Relaxed surfaces of ZnGeGaN3 (P21)

Miller indices refer to the conventional cell with roughly a = 6.4 Å, b = 5.2 Å, c = 8.4 Å, beta = 101.1°. A slab's termination, or an adsorbate's site, needn't be the most stable one. Unless it was free, the lattice is the bulk crystal's, which may come from another functional.

A (101) slab (12 Ga, 12 Ge, 36 N and 12 Zn atoms), relaxed in r2SCAN:
72
Lattice="5.1875 0 0 0 11.3909 0 0 0 27.5217" pbc="T T F"
N 0.571 0.982 6.983
Zn 2.461 1.198 7.145
N 3.264 2.926 7.51
Ga 5.059 2.563 7.663
N 0.578 9.408 7.836
Zn 2.488 9.467 7.996
Ge 0.031 11.124 8.209
N 3.343 11.185 8.351
N 0.669 6.448 8.612
Ga 2.488 6.401 8.843
Ge 0.035 8.123 9.014
N 3.348 8.052 9.093
Ge 2.605 3.295 9.166
N 0.742 3.375 9.172
N 3.262 4.95 9.739
Ga 0.013 5.054 9.743
N 0.736 0.227 9.92
Ge 2.595 0.282 10.017
N 3.158 2.009 10.453
Zn 0.018 1.995 10.56
N 0.649 8.502 10.768
Ga 2.59 8.626 10.858
Zn 0.019 10.357 11.317
N 3.161 10.431 11.295
N 0.556 5.418 11.603
Zn 2.593 5.474 11.622
Ga 0.013 7.243 12.085
N 3.247 7.34 12.144
Zn 2.61 2.442 12.347
N 0.568 2.464 12.454
Ge 0.009 4.195 12.887
N 3.337 4.218 12.996
Ga 2.605 10.801 13.131
N 0.656 10.879 13.193
N 3.33 1.1 13.714
Ge 0.005 1.162 13.67
N 0.736 7.787 13.807
Ge 2.599 7.726 13.852
N 3.25 9.4 14.329
Ga 0.011 9.478 14.391
N 0.743 4.67 14.525
Ge 2.603 4.693 14.634
N 3.162 6.423 15.067
Zn 0.016 6.445 15.175
N 0.653 1.547 15.378
Ga 2.607 1.645 15.437
Zn 5.186 3.413 15.9
N 3.149 3.469 15.918
N 0.567 9.848 16.227
Zn 2.613 9.921 16.205
Ga 5.184 0.262 16.664
N 3.242 0.386 16.754
Zn 2.612 6.892 16.962
N 0.565 6.879 17.068
Ge 0.001 8.606 17.505
N 3.329 8.661 17.602
Ga 2.606 3.834 17.779
N 0.668 3.937 17.782
N 0.754 0.835 18.429
N 3.336 5.513 18.35
Ge 0.011 5.593 18.355
Ge 2.629 0.765 18.508
Ga 5.082 2.487 18.679
N 3.263 2.44 18.91
N 0.749 9.093 19.171
Ge 2.625 9.154 19.313
Zn 5.082 10.812 19.526
N 3.172 10.87 19.686
Ga 2.465 6.324 19.859
N 0.67 5.961 20.011
Zn 5.055 7.689 20.376
N 3.164 7.906 20.539

A (100) slab (8 Ga, 8 Ge, 24 N and 8 Zn atoms), relaxed in r2SCAN with the first 17 atoms held:
48
Lattice="5.1875 0 0 0 8.337 0 0 0 25.8322" pbc="T T F"
Ge 2.589 2.686 11.135
N 0.726 2.765 11.141
N 3.152 0.929 11.43
Zn 0.005 0.89 11.524
Ga 2.593 5.641 12.227
N 0.644 5.679 12.325
N 3.237 3.813 12.467
Ga 5.186 3.851 12.565
Zn 2.598 0.265 13.267
N 0.558 0.226 13.361
N 3.319 6.727 13.65
Ge 5.183 6.805 13.656
N 0.549 3.159 14.299
Zn 2.592 3.234 14.306
Ge 5.186 1.424 14.686
N 3.325 1.397 14.778
N 0.644 6.184 15.285
N 0.571 7.432 7.059
Zn 2.481 7.302 7.179
N 3.328 5.574 7.364
Ge 5.04 5.878 7.602
N 0.56 2.032 7.987
Zn 2.457 2.024 8.205
Ge 0.014 0.352 8.339
N 3.328 0.256 8.457
N 0.666 4.995 8.968
Ga 2.602 5.049 9.056
Ga 0 3.208 9.356
N 3.25 3.301 9.507
N 0.72 8.084 10.009
Ge 2.582 8.06 10.113
N 3.143 6.322 10.487
Zn 5.185 6.278 10.514
Ga 2.593 6.234 15.374
Ga 5.174 4.415 15.688
N 3.226 4.458 15.811
N 0.74 0.923 16.317
Ge 2.602 0.915 16.437
N 3.156 7.509 16.791
Zn 5.186 7.459 16.845
Ge 2.607 3.811 17.49
N 0.73 3.911 17.477
Zn 5.077 2.138 17.612
N 3.159 2.081 17.744
Ga 2.419 6.647 18.341
Ga 5.086 5.238 18.601
N 3.258 5.007 18.745
N 0.644 6.907 18.657

A (001) slab (8 Ga, 8 Ge, 24 N and 8 Zn atoms), relaxed in r2SCAN:
48
Lattice="5.1875 0 0 0 6.4024 0 0 0 28.5542" pbc="T T F"
N 3.248 0.834 6.969
N 3.25 3.891 7.067
Ga 5.033 0.775 7.283
Ga 5.045 3.943 7.289
N 0.764 2.36 7.747
Ge 2.637 2.343 7.773
Zn 2.597 5.577 7.789
N 0.584 5.556 7.985
N 3.148 2.316 9.647
Zn 5.178 2.397 9.762
Ge 5.183 5.613 9.806
N 3.337 5.692 9.811
N 0.746 0.719 10.554
Ge 2.617 0.805 10.583
Zn 2.62 3.996 10.615
N 0.574 4.085 10.698
N 3.152 0.864 12.376
Zn 0.005 0.844 12.458
Ge 0.003 4.059 12.488
N 3.33 4.041 12.555
N 0.655 2.547 13.348
Ga 2.603 5.657 13.34
Ga 2.604 2.445 13.361
N 0.655 5.551 13.383
N 3.249 2.352 15.206
Ga 0.01 2.454 15.193
Ga 0.009 5.644 15.214
N 3.249 5.75 15.171
N 0.736 0.858 16
Ge 2.597 0.84 16.066
Zn 2.598 4.055 16.097
N 0.558 4.034 16.179
N 3.168 0.814 17.856
Zn 0.026 0.902 17.94
Ge 0.023 4.094 17.971
N 3.34 4.179 18
N 0.743 5.609 18.743
Ge 2.589 5.688 18.748
Zn 2.584 2.501 18.792
N 0.554 2.583 18.907
N 3.178 5.745 20.569
N 3.358 2.539 20.807
Ge 0.043 2.556 20.781
Zn 0.003 5.724 20.765
Ga 2.451 0.956 21.266
Ga 2.44 4.124 21.272
N 0.656 1.008 21.488
N 0.654 4.065 21.585

A (201) slab (16 Ga, 16 Ge, 48 N and 16 Zn atoms), relaxed in r2SCAN with the first 48 atoms held:
96
Lattice="5.1875 0 0 0 18.9083 0 0 0 25.991" pbc="T T F"
N 3.152 1.603 10.58
N 3.237 4.668 10.597
Zn 0.005 1.598 10.681
Ga 5.186 4.736 10.676
N 3.319 7.809 10.742
Ge 5.183 7.885 10.721
Ge 5.186 11.015 10.708
Ga 5.184 14.167 10.678
N 3.143 17.433 10.672
Zn 5.186 17.36 10.691
N 3.325 11.02 10.803
N 3.237 14.253 10.75
N 0.731 11.074 12.411
Zn 2.598 1.589 12.533
N 0.549 4.661 12.542
Zn 2.592 4.734 12.523
N 0.644 7.842 12.464
Ga 2.59 7.928 12.537
Ge 2.592 11.08 12.506
Ge 2.589 14.209 12.493
N 0.726 14.285 12.473
Ga 2.593 17.359 12.538
N 0.558 1.583 12.635
N 0.644 17.427 12.618
N 3.143 9.572 13.449
N 3.152 12.65 13.357
N 3.237 15.715 13.373
Ge 5.183 0.024 13.498
Ge 5.186 3.154 13.485
Ga 5.184 6.306 13.454
N 3.237 6.392 13.527
Zn 5.186 9.499 13.468
Zn 0.005 12.645 13.458
Ga 5.186 15.783 13.453
N 3.319 18.856 13.519
N 3.325 3.159 13.58
N 0.731 3.213 15.188
N 0.726 6.424 15.249
N 0.644 18.889 15.241
Ga 2.59 0.067 15.313
Ge 2.592 3.219 15.283
Ge 2.589 6.348 15.27
Ga 2.593 9.498 15.315
Zn 2.598 12.636 15.31
N 0.549 15.709 15.319
Zn 2.592 15.781 15.3
N 0.644 9.566 15.394
N 0.558 12.631 15.411
N 0.558 1.523 6.957
N 0.568 17.333 7.046
Zn 2.453 1.659 7.178
Zn 2.481 17.265 7.214
Ge 0.007 0.024 7.839
N 3.319 0 7.979
Ga 5.043 2.882 8.019
N 3.244 3.25 7.96
N 3.323 15.694 7.967
Ge 5.037 16.047 8.08
N 0.717 0.02 9.617
Ge 2.585 0.036 9.728
Ge 2.594 3.177 9.66
N 0.729 3.263 9.685
N 0.668 15.678 9.661
Ga 2.604 15.753 9.742
N 0.526 12.532 9.833
N 0.632 6.367 9.9
N 0.534 9.43 9.904
Zn 2.443 9.457 10.02
Zn 2.423 12.609 9.968
Ga 2.453 6.28 10.068
Ga 5.049 7.96 15.926
Zn 5.052 4.78 15.994
N 3.134 4.79 16.091
N 3.227 7.859 16.091
N 3.153 1.727 16.223
Ga 5.17 17.35 16.208
Zn 5.181 1.688 16.291
N 3.322 10.968 16.306
Ge 5.186 11.061 16.334
Ge 5.171 14.195 16.255
N 3.223 17.445 16.308
N 3.311 14.214 16.354
Ga 2.411 1.432 17.976
N 0.653 11.005 18.031
Ga 2.448 11.396 17.97
N 0.731 14.255 17.99
Ge 2.607 14.279 18.134
Ge 2.603 17.381 18.106
N 0.726 17.478 18.059
N 0.636 1.786 18.18
Ga 5.081 0.188 18.682
Zn 5.041 12.599 18.805
Zn 5.068 15.842 18.762
N 3.253 0.023 18.894
N 3.156 15.848 18.928
N 3.15 12.763 19.012
